Relaxed surfaces of Ni2Pt7 (P-31m)

Miller indices refer to the conventional cell with roughly a = 4.8 Å, c = 6.7 Å. A slab's termination, or an adsorbate's site, needn't be the most stable one. Unless it was free, the lattice is the bulk crystal's, which may come from another functional.

A (0001) slab with H added as an adsorbate (HNi12Pt42, net moment 0.6 μB), relaxed in RPBE with the first 36 atoms held:
55
Lattice="0 8.3367 0 -7.2198 4.1683 0 0 0 25.3513" pbc="T T F"
Pt -0.816 1.413 5.877
Pt -3.222 2.756 5.877
Pt -5.588 4.168 5.877
Pt -0.775 4.168 5.877
Pt -3.222 5.581 5.877
Pt -5.629 6.924 5.877
Pt -0.816 6.924 5.877
Pt -3.182 8.337 5.877
Pt -5.629 9.749 5.877
Pt 0 0 8.061
Ni -2.407 1.389 8.059
Ni -4.813 2.779 8.059
Ni 0 2.779 8.059
Pt -2.407 4.168 8.061
Ni -4.813 5.558 8.059
Ni 0 5.558 8.059
Ni -2.407 6.947 8.059
Pt -4.813 8.337 8.061
Pt -1.592 2.757 10.231
Pt -4.036 4.168 10.231
Pt -6.405 5.58 10.231
Pt -1.592 5.58 10.231
Pt -3.998 6.925 10.231
Pt -6.443 8.337 10.231
Pt -1.63 8.337 10.231
Pt -3.998 9.748 10.231
Pt -6.405 11.094 10.231
Pt -0.815 1.411 12.62
Pt -3.221 2.757 12.62
Pt -5.59 4.168 12.62
Pt -0.777 4.168 12.62
Pt -3.221 5.58 12.62
Pt -5.628 6.925 12.62
Pt -0.815 6.925 12.62
Pt -3.183 8.337 12.62
Pt -5.628 9.748 12.62
Pt -0.003 0.005 14.792
Ni -2.397 1.407 14.805
Ni -4.81 2.781 14.796
Ni -0.02 2.78 14.805
Pt -2.377 4.118 14.818
Ni -4.806 5.552 14.804
Ni -0.003 5.556 14.796
Ni -2.405 6.938 14.804
Pt -4.815 8.339 14.793
Pt -4.041 4.175 16.982
Pt -6.404 5.581 16.983
Pt -1.595 5.587 16.982
Pt -4.002 6.931 16.981
Pt -6.441 8.34 16.976
Pt -1.632 8.336 16.983
Pt -4.002 9.748 16.976
Pt -6.406 11.096 16.973
Pt -1.603 2.777 17.124
H -1.461 2.53 18.668

A (0001) slab with H added as an adsorbate (HNi12Pt42, net moment 0.7 μB), relaxed in RPBE with the first 36 atoms held:
55
Lattice="0 8.3367 0 -7.2198 4.1683 0 0 0 25.3513" pbc="T T F"
Pt -0.816 1.413 5.877
Pt -3.222 2.756 5.877
Pt -5.588 4.168 5.877
Pt -0.775 4.168 5.877
Pt -3.222 5.581 5.877
Pt -5.629 6.924 5.877
Pt -0.816 6.924 5.877
Pt -3.182 8.337 5.877
Pt -5.629 9.749 5.877
Pt 0 0 8.061
Ni -2.407 1.389 8.059
Ni -4.813 2.779 8.059
Ni 0 2.779 8.059
Pt -2.407 4.168 8.061
Ni -4.813 5.558 8.059
Ni 0 5.558 8.059
Ni -2.407 6.947 8.059
Pt -4.813 8.337 8.061
Pt -1.592 2.757 10.231
Pt -4.036 4.168 10.231
Pt -6.405 5.58 10.231
Pt -1.592 5.58 10.231
Pt -3.998 6.925 10.231
Pt -6.443 8.337 10.231
Pt -1.63 8.337 10.231
Pt -3.998 9.748 10.231
Pt -6.405 11.094 10.231
Pt -0.815 1.411 12.62
Pt -3.221 2.757 12.62
Pt -5.59 4.168 12.62
Pt -0.777 4.168 12.62
Pt -3.221 5.58 12.62
Pt -5.628 6.925 12.62
Pt -0.815 6.925 12.62
Pt -3.183 8.337 12.62
Pt -5.628 9.748 12.62
Ni -2.407 1.399 14.809
Ni -4.805 2.783 14.809
Ni -0.005 2.786 14.802
Pt -7.218 4.171 14.79
Pt -2.41 4.162 14.808
Ni -4.805 5.557 14.802
Ni 0 5.561 14.796
Ni -2.404 6.949 14.796
Pt -4.808 8.346 14.795
Pt -1.553 2.771 17.038
Pt -4.044 4.209 17.038
Pt -6.402 5.584 16.983
Pt -1.584 5.593 16.987
Pt -3.993 6.937 16.986
Pt -6.436 8.347 16.986
Pt -1.616 8.338 16.985
Pt -4.013 9.723 17.025
Pt -6.41 11.106 16.985
H -3.213 2.772 17.926
